Relaxed surfaces of Mn2Al2O7 (P-1)

Miller indices refer to the conventional cell with roughly a = 5.3 Å, b = 6.8 Å, c = 6.5 Å, alpha = 64.1°, beta = 103.4°, gamma = 108.7°. A slab's termination, or an adsorbate's site, needn't be the most stable one. Unless it was free, the lattice is the bulk crystal's, which may come from another functional.

A (-121) slab (32 Al, 32 Mn and 112 O atoms), relaxed in r2SCAN:
176
Lattice="7.3676 0 0 -1.8472 16.7842 0 0 0 27.3613" pbc="T T F"
O 5.069 4.211 7.253
O 4.145 12.603 7.253
O 2.441 3.432 7.654
O 1.517 11.824 7.654
O 1.491 7.396 7.982
O 0.567 15.788 7.982
O -0.277 2.803 8.113
O -1.2 11.195 8.113
O 6.107 6.365 8.325
O 5.184 14.757 8.325
O 4.43 1.846 8.414
Al 6.543 4.573 8.373
O 3.507 10.238 8.414
Al 5.619 12.965 8.373
Mn 3.921 3.727 8.545
Mn 2.997 12.119 8.545
Al 3.257 0.54 8.576
Mn -0.196 7.975 8.578
Al 2.334 8.932 8.576
Mn -1.12 16.367 8.578
O 1.659 1.202 8.777
O 3.533 5.602 8.827
O 0.736 9.594 8.776
O 2.61 13.994 8.827
Mn 1.304 3.008 9.031
O 0.811 4.831 9.05
Mn 0.38 11.4 9.031
O -0.113 13.223 9.05
O 6.419 0.225 9.12
O 5.496 8.617 9.12
Mn 4.655 6.975 9.291
Mn 3.732 15.367 9.291
Al 5.98 1.971 9.414
Al 1.893 6.191 9.432
Al 5.057 10.363 9.415
Al 0.969 14.583 9.432
O 5.534 3.887 9.703
O 4.61 12.279 9.703
O 3.032 7.85 9.838
O 2.109 16.242 9.838
O 2.891 3.282 10.062
O 1.967 11.674 10.062
O 0.568 7.264 10.421
O -0.355 15.656 10.421
O 0.121 2.539 10.612
O -0.803 10.932 10.612
O 5.182 6.485 10.899
O 4.258 14.877 10.899
O 5.036 1.891 11.134
O 4.112 10.283 11.134
O 2.458 5.871 11.342
O 1.535 14.263 11.342
Al 6.11 3.673 11.463
Al 2.026 7.811 11.537
Al 5.187 12.065 11.463
Al 1.102 16.203 11.537
O 2.423 1.165 11.602
O 1.499 9.557 11.602
Mn 3.443 2.745 11.766
O -0.171 5.073 11.761
Mn 2.519 11.137 11.766
O -1.094 13.465 11.761
Mn -0.614 6.88 11.881
Mn -1.538 15.272 11.881
O 7.185 0.306 12.037
O 6.262 8.698 12.037
O 4.478 4.25 12.108
O 3.554 12.642 12.108
Mn 0.829 1.842 12.291
Mn -0.094 10.234 12.291
Mn 4.033 6.054 12.388
O 3.574 7.869 12.439
Mn 3.109 14.446 12.388
O 2.651 16.261 12.439
O 1.87 3.392 12.498
O 0.946 11.784 12.498
Al 5.558 0.896 12.648
Al 4.634 9.288 12.648
Al 1.361 5.106 12.708
Al 0.437 13.498 12.708
O 0.944 7.086 12.893
O 0.02 15.478 12.893
O 6.566 2.632 12.963
O 5.642 11.024 12.963
O 5.613 6.445 13.325
O 4.689 14.837 13.325
O 4.126 2.064 13.517
O 3.202 10.456 13.517
O 2.863 5.692 13.844
O 1.94 14.084 13.844
O 1.377 1.311 14.036
O 0.453 9.703 14.036
O 0.423 5.124 14.398
O -0.5 13.516 14.398
O 6.045 0.67 14.468
O 5.122 9.062 14.468
Al 5.628 2.65 14.653
Al 1.432 6.86 14.714
Al 4.705 11.042 14.653
Al 0.508 15.252 14.714
O 5.119 4.364 14.864
O 2.492 8.28 14.922
O 4.196 12.756 14.864
O 1.568 16.672 14.922
Mn 2.956 1.702 14.973
Mn 2.033 10.094 14.973
Mn 6.16 5.915 15.071
Mn 5.236 14.307 15.071
O 2.511 3.506 15.253
O -0.196 7.45 15.324
O 1.588 11.898 15.253
O -1.12 15.842 15.324
Mn 0.236 0.876 15.481
Mn -0.688 9.268 15.481
O -0.208 2.683 15.6
Mn 3.546 5.011 15.595
O -1.131 11.075 15.6
Mn 2.623 13.403 15.595
O 4.567 6.591 15.759
Al 4.04 8.337 15.824
O 3.643 14.983 15.759
Al 3.116 16.729 15.824
Al 0.879 4.083 15.898
Al -0.045 12.475 15.898
O 4.531 1.885 16.019
O 3.607 10.277 16.019
O 1.953 5.865 16.227
O 1.03 14.257 16.227
O 1.808 1.271 16.463
O 0.884 9.663 16.463
O -0.499 5.217 16.75
O -1.423 13.609 16.75
O 6.421 0.492 16.941
O 5.497 8.884 16.941
O 4.098 4.474 17.299
O 3.175 12.866 17.299
O 3.033 8.298 17.524
O 2.11 16.69 17.524
O 1.456 3.87 17.658
O 0.532 12.262 17.658
Al 5.096 1.565 17.929
Al 1.009 5.785 17.947
Al 4.173 9.958 17.93
Al 0.085 14.177 17.947
Mn 2.334 0.781 18.07
Mn 1.41 9.173 18.07
O 0.57 7.531 18.242
O -0.353 15.923 18.242
O 6.178 2.925 18.311
Mn 5.686 4.748 18.33
O 5.255 11.317 18.311
Mn 4.762 13.14 18.33
O 3.456 2.154 18.534
O 2.532 10.547 18.534
O 5.33 6.554 18.585
O 4.406 14.946 18.585
Mn 3.069 4.029 18.816
Al 3.732 7.217 18.785
Mn 6.262 8.173 18.784
Mn 2.145 12.421 18.816
Al 2.808 15.609 18.785
Mn 5.338 16.565 18.784
O 2.559 5.91 18.947
O 1.635 14.302 18.947
O 0.882 1.391 19.037
Al 0.446 3.183 18.988
O -0.041 9.784 19.036
Al -0.477 11.575 18.988
O -0.102 4.953 19.248
O -1.025 13.345 19.248
O 5.498 0.36 19.379
O 4.575 8.752 19.379
O 4.548 4.324 19.707
O 3.625 12.716 19.707
O 1.921 3.545 20.108
O 0.997 11.937 20.108

A (-121) slab (32 Al, 32 Mn and 112 O atoms), relaxed in r2SCAN:
176
Lattice="7.3676 0 0 -1.8472 16.7842 0 0 0 26.7849" pbc="T T F"
O 1.24 4.597 7.261
O 0.316 12.989 7.261
O 7.141 0.121 7.421
O 6.217 8.514 7.421
O 6.075 3.982 7.723
O 5.151 12.374 7.723
O 3.487 8.09 7.818
O 2.564 16.482 7.818
O 3.526 3.116 8.031
Al -0.132 5.516 8.012
O 2.602 11.508 8.031
Al -1.055 13.908 8.012
O 0.849 7.073 8.16
O -0.074 15.465 8.16
Al 4.045 1.444 8.35
Al 3.122 9.836 8.35
O 5.547 6.242 8.385
O 4.623 14.634 8.385
Mn 1.163 0.423 8.451
O 0.92 2.277 8.473
Mn 4.601 4.666 8.482
Mn 0.24 8.815 8.451
O -0.004 10.67 8.473
Mn 3.677 13.058 8.482
Mn 1.907 3.882 8.704
Mn 5.083 8.064 8.75
Mn 0.984 12.274 8.704
Mn 4.159 16.456 8.75
O 2.979 5.432 8.938
O 2.056 13.825 8.938
O 5.646 1.527 8.956
O 4.722 9.919 8.956
Al 6.731 2.907 9.146
Al 2.404 7.13 9.119
Al 5.807 11.299 9.146
Al 1.48 15.522 9.119
O 2.846 0.674 9.4
O 1.922 9.066 9.4
O 0.285 4.6 9.548
O -0.638 12.992 9.548
O -0.742 8.384 9.85
O -1.665 16.776 9.85
O 5.203 4.044 10.081
O 4.279 12.436 10.081
O 3.892 7.67 10.318
O 2.969 16.062 10.318
O 2.478 3.283 10.586
O 1.555 11.676 10.586
O 1.45 7.077 10.879
O 0.527 15.469 10.879
O -0.225 2.639 11.018
O -1.149 11.031 11.018
Al 3.412 0.412 11.21
Al 6.734 4.598 11.221
Al 2.488 8.804 11.21
Al 5.81 12.99 11.221
O 4.485 1.833 11.443
O 6.176 6.317 11.351
O 3.562 10.225 11.443
O 5.253 14.709 11.351
Mn 3.987 3.64 11.573
Mn -0.145 7.877 11.575
Mn 3.063 12.033 11.573
Mn -1.068 16.269 11.575
O 1.79 1.015 11.816
O 3.571 5.467 11.787
O 0.866 9.407 11.816
O 2.647 13.859 11.787
Mn 1.374 2.844 12.021
Mn 4.586 6.994 12.025
Mn 0.45 11.236 12.021
Mn 3.662 15.386 12.025
O 6.548 0.162 12.226
O 0.891 4.644 12.152
O 5.624 8.554 12.226
O -0.032 13.036 12.152
Al 6.028 1.891 12.381
Al 1.949 6.052 12.406
Al 5.105 10.283 12.381
Al 1.025 14.444 12.406
O 5.624 3.841 12.551
O 4.701 12.233 12.551
O 2.976 7.794 12.703
O 2.053 16.186 12.703
O 2.921 3.215 13.021
O 1.997 11.608 13.021
O 0.529 7.219 13.253
O -0.395 15.612 13.253
O 0.164 2.469 13.531
O -0.76 10.862 13.531
O 5.139 6.473 13.764
O 4.216 14.866 13.764
O 5.084 1.895 14.081
O 4.16 10.287 14.081
O 2.436 5.848 14.234
O 1.512 14.24 14.234
Al 6.111 3.637 14.379
Al 2.032 7.798 14.404
Al 5.187 12.029 14.379
Al 1.108 16.19 14.404
O 2.436 1.135 14.559
O -0.199 5.045 14.633
O 1.512 9.527 14.559
O -1.122 13.437 14.633
Mn 3.474 2.695 14.759
Mn -0.681 6.845 14.764
Mn 2.55 11.087 14.759
Mn -1.605 15.237 14.764
O 7.194 0.282 14.969
O 4.489 4.222 14.998
O 6.27 8.674 14.969
O 3.565 12.614 14.998
Mn 0.837 1.812 15.21
Mn 4.073 6.048 15.212
Mn -0.087 10.204 15.21
Mn 3.15 14.44 15.212
O 3.575 7.856 15.341
O 2.651 16.248 15.341
O 1.884 3.372 15.434
O 0.96 11.764 15.434
Al 5.572 0.885 15.575
Al 1.326 5.091 15.564
Al 4.648 9.277 15.575
Al 0.403 13.483 15.564
O 0.918 7.05 15.767
O -0.006 15.442 15.767
O 6.61 2.612 15.906
O 5.686 11.004 15.906
O 5.582 6.405 16.198
O 4.658 14.798 16.198
O 4.168 2.019 16.467
O 3.244 10.411 16.467
O 2.857 5.645 16.704
O 1.934 14.037 16.704
O 1.434 1.305 16.935
O 0.51 9.697 16.935
O 0.407 5.089 17.237
O -0.516 13.481 17.237
O 6.138 0.623 17.385
O 5.214 9.015 17.385
Al 1.329 6.782 17.639
Al 0.405 15.174 17.639
Al 5.656 2.559 17.666
Al 4.732 10.951 17.666
O 5.081 4.256 17.847
O 2.414 8.162 17.829
O 4.157 12.649 17.847
O 1.491 16.554 17.829
Mn 2.977 1.625 18.035
Mn 2.054 10.017 18.035
Mn 6.153 5.807 18.081
Mn 5.229 14.199 18.081
Mn 0.453 0.874 18.334
Mn 3.459 5.023 18.303
O -0.227 7.411 18.312
Mn -0.471 9.266 18.334
Mn 2.536 13.415 18.303
O -1.151 15.804 18.312
O 2.513 3.447 18.4
Al 4.015 8.245 18.435
O 1.59 11.839 18.4
Al 3.091 16.637 18.435
O -0.157 2.616 18.625
O -1.081 11.008 18.625
Al 0.824 4.173 18.773
O 4.534 6.573 18.754
Al -0.099 12.565 18.773
O 3.61 14.965 18.754
O 4.573 1.599 18.966
O 3.649 9.991 18.966
O 1.985 5.707 19.062
O 1.062 14.099 19.062
O 1.843 1.175 19.364
O 0.919 9.567 19.364
O -0.547 5.092 19.524
O -1.471 13.484 19.524

A (011) slab (16 Al, 16 Mn and 56 O atoms), relaxed in r2SCAN:
88
Lattice="5.2799 0 0 1.2332 14.0761 0 0 0 24.1137" pbc="T T F"
O 2.486 6.289 7.142
O 3.103 13.327 7.142
O 4.388 0.066 7.28
O 5.005 7.104 7.28
Al 0.869 0.621 7.663
O 5.204 2.318 7.688
Al 1.486 7.659 7.663
O 5.82 9.356 7.688
O 2.257 1.84 7.792
O 2.873 8.878 7.792
Mn 3.927 5.749 7.952
Mn 4.544 12.787 7.952
Mn 1.27 3.352 8.306
Mn 1.886 10.39 8.306
Al 3.824 1.388 8.496
Al 4.441 8.426 8.496
O 5.577 4.904 8.555
O 6.193 11.942 8.555
O 2.955 4.22 8.681
O 3.572 11.258 8.681
O 0.466 0.429 9.458
O 3.934 6.765 9.466
O 1.083 7.468 9.458
O 4.55 13.803 9.466
O 1.332 2.939 10.046
O 1.948 9.977 10.046
O 3.99 2.255 10.124
Al 5.741 5.853 10.121
O 4.607 9.293 10.124
Al 6.358 12.891 10.121
Mn 2.962 3.791 10.497
Mn 3.579 10.829 10.497
O 2.027 5.373 10.831
O 2.644 12.412 10.831
Mn 0.269 1.584 10.908
Mn 0.885 8.622 10.908
O 4.483 4.791 11.028
O 5.099 11.829 11.028
Al 3.388 6.471 11.291
Al 4.004 13.509 11.291
O 4.552 0.135 11.669
O 1.868 0.948 11.682
O 5.169 7.173 11.669
O 2.485 7.986 11.682
O 0.279 2.639 12.431
O 2.875 3.452 12.444
O 0.896 9.677 12.431
O 3.492 10.49 12.444
Al 4.657 4.155 12.822
Al 5.273 11.193 12.822
O 3.561 5.834 13.086
O 4.178 12.873 13.086
Mn 1.879 2.003 13.206
Mn 2.495 9.041 13.206
O 0.737 5.252 13.283
O 1.354 12.29 13.283
Mn 5.082 6.834 13.616
Mn 5.699 13.872 13.616
O 3.437 1.332 13.99
Al 2.303 4.773 13.992
O 4.054 8.37 13.99
Al 2.919 11.811 13.992
O 0.816 0.648 14.067
O 1.432 7.686 14.067
O 4.11 3.86 14.647
O 4.727 10.898 14.647
O 1.681 3.158 14.655
O 2.298 10.196 14.655
O 5.089 6.405 15.432
O 5.705 13.443 15.432
Al 3.603 2.199 15.618
O 2.467 5.721 15.559
Al 4.22 9.237 15.618
O 3.084 12.759 15.559
Mn 0.878 0.235 15.808
Mn 1.494 7.273 15.808
Mn 4.117 4.876 16.162
Mn 4.734 11.914 16.162
O 5.171 1.747 16.322
O 5.787 8.785 16.322
O 2.224 1.269 16.426
O 2.841 8.307 16.426
Al 1.278 2.967 16.45
Al 1.895 10.005 16.45
O 3.039 3.522 16.834
O 3.656 10.56 16.834
O 5.558 4.337 16.972
O 6.175 11.375 16.972

A (021) slab (32 Al, 32 Mn and 112 O atoms), relaxed in r2SCAN:
176
Lattice="5.2799 0 0 -1.8287 23.5232 0 0 0 27.472" pbc="T T F"
O 4.251 6.821 7.323
O 3.337 18.583 7.323
O 4.258 9.777 7.355
O 3.344 21.539 7.355
O 3.703 4.206 7.985
Mn -0.19 5.439 8.006
O 1.439 6.342 8.025
O 2.789 15.967 7.985
Mn -1.104 17.201 8.006
O 0.525 18.104 8.025
O 0.782 3.823 8.314
Al 4.298 8.231 8.309
Mn -0.688 11.2 8.265
O -0.132 15.585 8.314
Al 3.384 19.992 8.309
Mn -1.602 22.962 8.265
O 2.91 2.035 8.662
Al 4.649 2.794 8.741
O 1.995 13.797 8.662
Al 3.734 14.556 8.741
O 0.318 1.254 8.751
O -0.596 13.015 8.751
O 0.967 11.145 8.914
O 0.053 22.906 8.914
Al 2.334 3.83 9.126
Al 1.419 15.592 9.126
O 0.537 8.496 9.192
O -0.378 20.257 9.192
Al 1.845 9.656 9.51
O 3.418 10.697 9.46
Al 0.931 21.418 9.51
O 2.504 22.459 9.46
O 2.953 8.144 9.564
O 2.038 19.905 9.564
O -0.211 5.978 9.746
Mn 1.463 6.883 9.679
O -1.125 17.74 9.746
Mn 0.548 18.644 9.679
Mn 1.91 1.125 9.86
Mn 0.995 12.886 9.86
O 2.496 5.38 10.156
O 1.581 17.142 10.156
O 4.245 3.445 10.429
O 3.331 15.207 10.429
O 1.804 2.792 10.737
O 0.889 14.554 10.737
O 3.421 0.831 10.905
O 2.507 12.593 10.905
Mn 4.05 5.171 11.135
Mn 3.135 16.933 11.134
O 0.79 0.254 11.278
O 2.025 9.901 11.28
Mn 3.56 11.105 11.301
O -0.124 12.015 11.278
O 1.11 21.663 11.28
Mn 2.646 22.867 11.301
O 4.487 9.495 11.643
O 3.573 21.256 11.643
O 1.359 7.57 11.704
O 0.444 19.332 11.704
Al 3.576 2.402 11.811
Al 3.11 8.335 11.829
Al 2.661 14.164 11.811
Al 2.196 20.097 11.829
O 4.044 6.817 12.024
O 3.13 18.578 12.024
O 0.374 4.963 12.119
O -0.54 16.725 12.119
Al 1.244 3.417 12.484
O 3.043 4.203 12.502
Al 0.76 9.366 12.531
Al 0.329 15.179 12.484
O 2.129 15.964 12.502
Al -0.155 21.128 12.531
O -0.126 2.259 12.638
O -1.041 14.021 12.638
Mn 0.362 6.564 13.025
Mn -0.552 18.326 13.025
Mn 0.785 0.71 13.111
O 2.322 1.808 13.092
O 3.539 11.507 13.093
Mn -0.129 12.471 13.111
O 1.408 13.57 13.092
O 2.625 23.268 13.093
O 0.897 10.928 13.493
O -0.018 22.689 13.493
O 2.603 8.974 13.554
O 1.689 20.736 13.554
O 0.232 8.273 13.918
O -0.683 20.034 13.918
O 1.938 6.319 13.979
O 1.023 18.081 13.979
O 1.427 3.677 14.38
Mn 2.964 4.775 14.361
O 4.576 5.74 14.379
Mn 2.473 10.682 14.447
O 0.512 15.439 14.38
Mn 2.049 16.537 14.361
O 3.661 17.502 14.379
Mn 1.558 22.444 14.447
O 3.875 3.226 14.834
O 2.961 14.987 14.834
Al 2.075 7.881 14.941
Al 1.161 19.642 14.941
O 0.706 1.283 14.97
Al 2.505 2.068 14.988
O -0.209 13.044 14.97
Al 1.591 13.829 14.988
O 3.375 0.522 15.353
O 4.07 10.43 15.448
O 2.461 12.283 15.353
O 3.156 22.192 15.448
Al -0.276 8.911 15.643
Al -1.19 20.673 15.643
Al 0.173 3.083 15.661
Al -0.741 14.845 15.661
O 3.628 7.752 15.829
O 1.476 9.677 15.768
O 2.713 19.514 15.829
O 0.561 21.438 15.768
O 2.959 5.231 16.194
Mn 4.554 6.141 16.171
O 0.81 7.345 16.192
O 2.045 16.993 16.194
Mn 3.64 17.903 16.171
O -0.105 19.107 16.192
Mn 4.979 0.314 16.337
Mn 4.065 12.076 16.337
O 0.328 4.654 16.567
O -0.587 16.415 16.567
O 1.945 2.693 16.735
O 1.031 14.455 16.735
O 4.784 2.04 17.043
O 3.869 13.802 17.043
O 1.253 0.105 17.316
O 0.339 11.866 17.316
Mn 1.839 4.361 17.612
Mn 0.925 16.122 17.612
O 3.045 11.269 17.726
O 2.131 23.03 17.726
Mn 1.372 10.364 17.793
Mn 0.458 22.126 17.793
O -0.118 9.103 17.908
O -1.032 20.865 17.908
O 4.696 6.549 18.012
Al 0.99 7.591 17.962
O 3.782 18.311 18.012
Al 0.075 19.352 17.962
Al 1.415 1.655 18.346
O 2.298 8.751 18.28
Al 0.501 13.416 18.346
O 1.384 20.513 18.28
O 1.867 6.102 18.558
O 0.953 17.864 18.558
Al 4.38 2.691 18.731
O 3.431 4.232 18.721
Al 3.466 14.453 18.731
O 2.516 15.993 18.721
O 0.839 3.45 18.81
O -0.075 15.212 18.81
O 2.967 1.662 19.158
Mn 3.522 6.046 19.207
Al 3.816 9.016 19.163
O 2.052 13.424 19.158
Mn 2.608 17.808 19.207
Al 2.902 20.778 19.163
O 1.396 10.905 19.447
O 0.481 22.666 19.447
Mn 3.939 0.046 19.466
O 0.046 1.28 19.487
Mn 3.024 11.807 19.466
O -0.869 13.041 19.487
O 3.856 7.47 20.117
O 3.863 10.425 20.149
O 2.942 19.231 20.117
O 2.949 22.187 20.149

A (010) slab (8 Al, 8 Mn and 28 O atoms), relaxed in r2SCAN:
44
Lattice="5.2799 0 0 -1.531 6.3425 0 0 0 25.337" pbc="T T F"
O 0.544 4.48 7.042
O 2.052 1.682 7.216
Mn 0.492 6.144 7.47
O 3.059 3.784 8.017
O 3.653 0.083 8.085
Al 1.274 3.205 8.109
Al 3.518 1.971 8.35
O -0.068 2.212 8.823
O -0.658 6.111 8.827
Mn 3.013 5.152 9.239
O 2.37 1.972 9.756
O 1.42 4.31 9.782
Mn 0.78 1.113 10.176
O 3.895 4.122 10.489
O 4.448 0.241 10.556
Al 2.493 3.189 11.148
Al 0.195 4.465 11.244
O 0.26 6.3 11.284
O 0.672 2.526 11.485
Mn 3.439 0.204 12.134
O 3.397 2.051 12.227
O 1.95 4.625 12.276
O 5.015 0.462 13.109
O -0.349 4.231 13.061
Mn -0.307 2.308 13.203
O 0.929 6.329 13.852
O 1.342 2.555 14.053
Al 1.407 4.39 14.093
Al -0.892 5.666 14.189
O 3.964 2.272 14.781
O 2.986 4.733 14.848
Mn 2.352 1.399 15.161
O 0.762 0.541 15.581
O 0.181 4.546 15.554
Mn 3.868 3.703 16.098
O 3.201 0.301 16.514
O 2.259 2.745 16.51
Al 4.894 0.541 16.987
Al 0.328 5.65 17.228
O -0.52 2.43 17.251
O 3.822 5.071 17.32
Mn 1.109 2.711 17.867
O 1.08 0.831 18.121
O 1.057 4.375 18.295
